Relaxed structures: Fm-3m Pd(111) on Cmcm BaPd(010)

15 cells of Pd(111) on 5 of BaPd(010), with [31-4] along [201]; the film is strained by +2.8% and −0.1% in the plane and −1.0% along its normal. The learned potential PET-MAD placed the film on the substrate, for up to three pairs of terminations. DFT then relaxed up to 6 Å on each side of the interface, with the rest of the substrate held and the rest of the film rigid, and the same atoms of each slab alone.

The interface (Ba20Pd110), relaxed in r2SCAN+rVV10:
130
Lattice="-8.7894 4.611 0 -4.3947 -9.2219 0 0 0 35.84" pbc="T T F"
Ba -6.592 -8.062 6.75
Ba -10.986 -3.451 6.75
Ba -6.592 -3.451 6.75
Ba -2.197 -3.451 6.75
Ba -6.592 1.16 6.75
Pd -8.793 -5.755 7.73
Pd -4.398 -5.755 7.73
Pd -8.793 -1.143 7.73
Pd -4.398 -1.143 7.73
Pd -8.793 3.467 7.73
Pd -4.391 -8.062 9.23
Pd -8.786 -3.451 9.23
Pd -4.391 -3.451 9.23
Pd -8.786 1.16 9.23
Pd -4.392 1.16 9.23
Ba -10.989 -5.76 10.069
Ba -6.594 -5.76 10.069
Ba -10.989 -1.149 10.069
Ba -6.594 -1.149 10.069
Ba -2.2 -1.149 10.069
Ba -8.841 -3.458 12.623
Ba -4.4 -3.458 12.556
Ba -8.738 1.162 12.624
Ba -4.379 -8.076 12.673
Ba -4.42 1.175 12.689
Pd -6.591 -5.804 13.349
Pd -2.206 -1.103 13.339
Pd -10.994 -1.212 13.368
Pd -6.588 -1.093 13.363
Pd -10.99 -5.75 13.459
Pd -6.611 -3.452 14.993
Pd -2.184 -3.461 14.977
Pd -2.21 1.157 15.327
Pd -11.004 -3.451 15.489
Pd -6.574 1.19 15.503
Ba -8.745 -5.706 15.686
Ba -4.417 -5.705 15.678
Ba -4.379 -1.229 15.663
Ba -8.787 -1.135 15.653
Ba -8.846 3.446 15.669
Pd -2.062 -3.857 17.78
Pd -6.723 -2.981 17.789
Pd -5.288 -7.625 17.924
Pd -3.502 0.79 17.904
Pd -11.913 -4.726 17.986
Pd -9.344 -3.827 17.968
Pd -11.379 -2.018 17.961
Pd -6.173 -0.206 17.954
Pd -8.224 1.611 17.966
Pd -5.647 2.498 18.011
Pd -7.223 -5.709 18.094
Pd -1.522 -1.12 18.1
Pd -4.658 -4.728 18.204
Pd -4.095 -2.061 18.22
Pd -8.769 -1.095 18.294
Pd -8.945 -5.458 20.229
Pd -5.093 1.007 20.233
Pd -9.806 1.916 20.231
Pd -6.857 -7.291 20.258
Pd -4.245 -6.404 20.257
Pd -6.296 -4.483 20.312
Pd -10.951 -3.572 20.264
Pd -8.329 -2.728 20.302
Pd -5.772 -1.743 20.259
Pd -10.455 -0.802 20.291
Pd -3.059 -0.784 20.325
Pd -0.405 0.102 20.253
Pd -7.72 0.158 20.339
Pd -7.181 2.881 20.251
Pd -3.619 -3.574 20.36
Pd -3.782 -7.912 22.48
Pd -8.473 -6.987 22.47
Pd -5.838 -6.064 22.489
Pd -10.523 -5.138 22.473
Pd -3.218 -5.148 22.499
Pd -7.902 -4.234 22.491
Pd -5.264 -3.278 22.503
Pd -9.946 -2.368 22.493
Pd -2.602 -2.358 22.506
Pd -7.317 -1.449 22.495
Pd -4.679 -0.524 22.481
Pd -9.366 0.401 22.49
Pd -2.016 0.408 22.492
Pd -6.703 1.336 22.493
Pd -8.768 3.158 22.471
Pd -5.381 -7.605 24.693
Pd -7.432 -5.76 24.693
Pd -12.12 -4.838 24.693
Pd -4.795 -4.838 24.693
Pd -9.483 -3.916 24.693
Pd -2.158 -3.916 24.693
Pd -6.846 -2.994 24.693
Pd -11.534 -2.072 24.693
Pd -4.209 -2.072 24.693
Pd -8.897 -1.149 24.693
Pd -1.572 -1.149 24.693
Pd -6.26 -0.227 24.693
Pd -3.623 0.695 24.693
Pd -8.311 1.617 24.693
Pd -5.674 2.539 24.693
Pd -6.956 -7.304 26.891
Pd -4.319 -6.381 26.891
Pd -9.007 -5.459 26.891
Pd -6.37 -4.537 26.891
Pd -11.058 -3.615 26.891
Pd -3.733 -3.615 26.891
Pd -8.421 -2.693 26.891
Pd -5.784 -1.77 26.891
Pd -10.472 -0.848 26.891
Pd -3.147 -0.848 26.891
Pd -7.835 0.074 26.891
Pd -0.511 0.074 26.891
Pd -5.198 0.996 26.891
Pd -9.886 1.918 26.891
Pd -7.249 2.84 26.891
Pd -3.841 -7.92 29.116
Pd -8.529 -6.997 29.116
Pd -5.892 -6.075 29.116
Pd -10.58 -5.153 29.116
Pd -3.255 -5.153 29.116
Pd -7.943 -4.231 29.116
Pd -5.306 -3.309 29.116
Pd -9.994 -2.386 29.116
Pd -2.669 -2.386 29.116
Pd -7.357 -1.464 29.116
Pd -4.72 -0.542 29.116
Pd -9.408 0.38 29.116
Pd -2.083 0.38 29.116
Pd -6.771 1.302 29.116
Pd -8.822 3.147 29.116

The strained slab of Fm-3m Pd(111) alone (Pd90), relaxed in r2SCAN+rVV10:
90
Lattice="-8.7894 4.611 0 -4.3947 -9.2219 0 0 0 25.6" pbc="T T F"
Pd -5.259 -7.566 7.281
Pd -7.308 -5.721 7.281
Pd -11.995 -4.798 7.281
Pd -4.668 -4.797 7.282
Pd -9.359 -3.879 7.281
Pd -2.035 -3.876 7.282
Pd -6.724 -2.957 7.282
Pd -11.41 -2.034 7.282
Pd -4.087 -2.031 7.281
Pd -8.772 -1.109 7.282
Pd -1.449 -1.107 7.281
Pd -6.137 -0.187 7.283
Pd -3.501 0.735 7.282
Pd -8.19 1.658 7.282
Pd -5.552 2.577 7.28
Pd -6.87 -7.272 9.507
Pd -4.235 -6.349 9.506
Pd -8.922 -5.428 9.505
Pd -6.284 -4.505 9.508
Pd -10.971 -3.582 9.507
Pd -3.65 -3.579 9.508
Pd -8.338 -2.66 9.507
Pd -5.702 -1.737 9.506
Pd -10.388 -0.816 9.507
Pd -3.063 -0.815 9.507
Pd -7.751 0.108 9.508
Pd -0.424 0.106 9.507
Pd -5.113 1.03 9.507
Pd -9.802 1.952 9.507
Pd -7.164 2.873 9.506
Pd -3.791 -7.898 11.701
Pd -8.479 -6.976 11.701
Pd -5.842 -6.053 11.701
Pd -10.529 -5.131 11.7
Pd -3.207 -5.13 11.7
Pd -7.894 -4.209 11.7
Pd -5.258 -3.286 11.701
Pd -9.945 -2.364 11.701
Pd -2.62 -2.364 11.701
Pd -7.308 -1.442 11.701
Pd -4.671 -0.521 11.7
Pd -9.36 0.402 11.701
Pd -2.033 0.402 11.701
Pd -6.721 1.325 11.701
Pd -8.771 3.168 11.701
Pd -5.39 -7.601 13.897
Pd -7.44 -5.756 13.897
Pd -12.128 -4.834 13.897
Pd -4.804 -4.834 13.897
Pd -9.491 -3.912 13.897
Pd -2.167 -3.912 13.897
Pd -6.855 -2.99 13.897
Pd -11.542 -2.068 13.897
Pd -4.218 -2.068 13.897
Pd -8.905 -1.145 13.897
Pd -1.581 -1.145 13.897
Pd -6.268 -0.223 13.897
Pd -3.632 0.699 13.897
Pd -8.319 1.621 13.897
Pd -5.683 2.543 13.897
Pd -6.965 -7.3 16.095
Pd -4.328 -6.377 16.095
Pd -9.015 -5.455 16.095
Pd -6.379 -4.533 16.095
Pd -11.066 -3.611 16.095
Pd -3.742 -3.611 16.095
Pd -8.43 -2.689 16.095
Pd -5.793 -1.766 16.095
Pd -10.48 -0.844 16.095
Pd -3.156 -0.844 16.095
Pd -7.844 0.078 16.095
Pd -0.519 0.078 16.095
Pd -5.207 1 16.095
Pd -9.895 1.922 16.095
Pd -7.258 2.845 16.095
Pd -3.85 -7.916 18.32
Pd -8.537 -6.994 18.32
Pd -5.9 -6.071 18.32
Pd -10.588 -5.149 18.32
Pd -3.264 -5.149 18.32
Pd -7.951 -4.227 18.32
Pd -5.314 -3.305 18.32
Pd -10.002 -2.382 18.32
Pd -2.678 -2.382 18.32
Pd -7.365 -1.46 18.32
Pd -4.729 -0.538 18.32
Pd -9.416 0.384 18.32
Pd -2.092 0.384 18.32
Pd -6.779 1.306 18.32
Pd -8.83 3.151 18.32
